Relaxed structures: Al0.1875Ga0.8125N/GaN on Al0.1875Ga0.8125N(0001)

Each layer is strained to the substrate's lattice, and an alloy is one quasirandom cell.

A superlattice of the two layers (Al6Ga42N48), relaxed in r2SCAN:
96
Lattice="6.334 0 0 -3.167 5.4854 0 0 0 31.0159" pbc="T T T"
N 1.586 0.953 0.682
N 4.748 0.953 0.682
N 0 3.618 0.66
N 3.167 3.615 0.652
Al 0 1.826 1.267
Al 3.167 1.829 1.278
Ga -1.587 4.569 1.282
Ga 1.587 4.569 1.282
N 0 1.828 3.155
N 3.167 1.87 3.175
N -1.619 4.55 3.233
N 1.619 4.55 3.233
Ga 1.584 0.921 3.825
Ga 4.75 0.921 3.825
Ga 0 3.65 3.838
Al 3.167 3.649 3.834
N 3.167 3.653 5.731
N 1.583 0.916 5.777
N 4.751 0.916 5.777
N 0 3.654 5.788
Ga 0 1.826 6.427
Ga 3.167 1.833 6.415
Ga -1.59 4.569 6.413
Ga 1.59 4.569 6.413
N 0 1.825 8.377
N 3.167 1.828 8.367
N -1.586 4.574 8.372
N 1.586 4.574 8.372
Ga 1.586 0.917 9.027
Ga 4.748 0.917 9.027
Ga 0 3.657 9.013
Ga 3.167 3.654 9.016
N 1.586 0.953 10.992
N 4.748 0.953 10.991
N 0 3.619 10.968
N 3.167 3.615 10.965
Al 0 1.826 11.577
Al 3.167 1.829 11.588
Ga -1.585 4.57 11.591
Ga 1.585 4.57 11.591
N 0 1.828 13.465
N 3.167 1.87 13.486
N -1.619 4.551 13.543
N 1.619 4.551 13.543
Ga 1.584 0.921 14.14
Ga 4.75 0.921 14.14
Ga 0 3.65 14.149
Al 3.167 3.649 14.14
N 3.167 3.653 16.038
N 1.584 0.917 16.09
N 4.75 0.917 16.09
N 0 3.654 16.096
Ga 0 1.827 16.738
Ga 3.167 1.836 16.729
Ga -1.592 4.567 16.722
Ga 1.592 4.567 16.722
N 0 1.828 18.688
N 3.167 1.831 18.683
N -1.586 4.57 18.679
N 1.586 4.57 18.679
Ga 1.584 0.913 19.327
Ga 4.75 0.913 19.327
Ga 0 3.658 19.324
Ga 3.167 3.658 19.331
N 1.584 0.914 21.281
N 4.75 0.914 21.281
N 0 3.658 21.279
N 3.167 3.657 21.284
Ga 0 1.829 21.924
Ga 3.167 1.829 21.927
Ga -1.583 4.571 21.927
Ga 1.583 4.571 21.927
N 0 1.83 23.879
N 3.167 1.83 23.882
N -1.583 4.571 23.882
N 1.583 4.571 23.882
Ga 1.583 0.915 24.526
Ga 4.751 0.915 24.526
Ga 0 3.657 24.529
Ga 3.167 3.658 24.529
N 1.583 0.915 26.48
N 4.751 0.915 26.48
N 0 3.658 26.484
N 3.167 3.658 26.484
Ga 0 1.828 27.127
Ga 3.167 1.827 27.124
Ga -1.583 4.574 27.129
Ga 1.583 4.574 27.129
N 0 1.826 29.08
N 3.167 1.826 29.076
N -1.583 4.575 29.085
N 1.583 4.575 29.085
Ga 1.585 0.918 29.733
Ga 4.749 0.918 29.733
Ga 0 3.656 29.725
Ga 3.167 3.654 29.721

A superlattice of the two layers (Al4Ga44N48), relaxed in r2SCAN:
96
Lattice="6.334 0 0 -3.167 5.4854 0 0 0 31.0159" pbc="T T T"
N 0 1.829 0.635
N 3.167 1.869 0.654
N -1.619 4.55 0.656
N 1.619 4.55 0.656
Ga 1.585 0.912 1.276
Ga 4.75 0.912 1.276
Ga 0 3.66 1.277
Al 3.167 3.657 1.271
N 1.583 0.914 3.222
N 4.751 0.914 3.222
N 0 3.658 3.226
N 3.167 3.658 3.167
Ga 0 1.828 3.863
Ga 3.167 1.836 3.851
Ga -1.59 4.569 3.857
Ga 1.59 4.569 3.857
N 0 1.827 5.809
N 3.167 1.83 5.798
N -1.586 4.573 5.81
N 1.586 4.573 5.81
Ga 0 3.657 6.449
Ga 1.586 0.918 6.455
Ga 4.748 0.918 6.455
Ga 3.167 3.654 6.451
N 1.586 0.953 8.416
N 4.748 0.953 8.416
N 0 3.619 8.398
N 3.167 3.615 8.393
Al 0 1.826 9.001
Al 3.167 1.829 9.012
Ga -1.586 4.57 9.017
Ga 1.586 4.57 9.017
N 0 1.827 10.885
N 3.167 1.869 10.905
N -1.618 4.551 10.964
N 1.619 4.551 10.964
Ga 1.584 0.921 11.557
Ga 4.75 0.921 11.557
Ga 0 3.649 11.565
Al 3.167 3.649 11.56
N 1.584 0.917 13.504
N 4.75 0.917 13.504
N 0 3.653 13.51
N 3.167 3.652 13.453
Ga 0 1.827 14.15
Ga 3.167 1.835 14.141
Ga -1.591 4.567 14.134
Ga 1.591 4.567 14.134
N 0 1.828 16.096
N 3.167 1.831 16.09
N -1.586 4.57 16.086
N 1.586 4.57 16.086
Ga 1.584 0.913 16.732
Ga 4.75 0.913 16.732
Ga 0 3.658 16.73
Ga 3.167 3.657 16.736
N 1.584 0.914 18.682
N 4.75 0.914 18.682
N 0 3.658 18.681
N 3.167 3.657 18.684
Ga 0 1.829 19.323
Ga 3.167 1.828 19.326
Ga -1.583 4.571 19.326
Ga 1.583 4.571 19.326
N 0 1.829 21.274
N 3.167 1.829 21.276
N -1.583 4.571 21.276
N 1.583 4.571 21.276
Ga 1.583 0.915 21.919
Ga 4.751 0.915 21.919
Ga 0 3.657 21.919
Ga 3.167 3.657 21.919
N 1.583 0.915 23.87
N 4.751 0.915 23.87
N 0 3.657 23.87
N 3.167 3.657 23.87
Ga 0 1.829 24.517
Ga 3.167 1.828 24.514
Ga -1.583 4.572 24.514
Ga 1.583 4.572 24.514
N 0 1.829 26.47
N 3.167 1.828 26.465
N -1.583 4.572 26.466
N 1.583 4.572 26.466
Ga 1.585 0.914 27.115
Ga 4.749 0.914 27.115
Ga 0 3.658 27.115
Ga 3.167 3.657 27.108
N 1.586 0.912 29.067
N 4.748 0.912 29.067
N 0 3.66 29.068
N 3.167 3.658 29.058
Ga 0 1.829 29.707
Ga 3.167 1.832 29.715
Ga -1.587 4.569 29.713
Ga 1.587 4.569 29.713
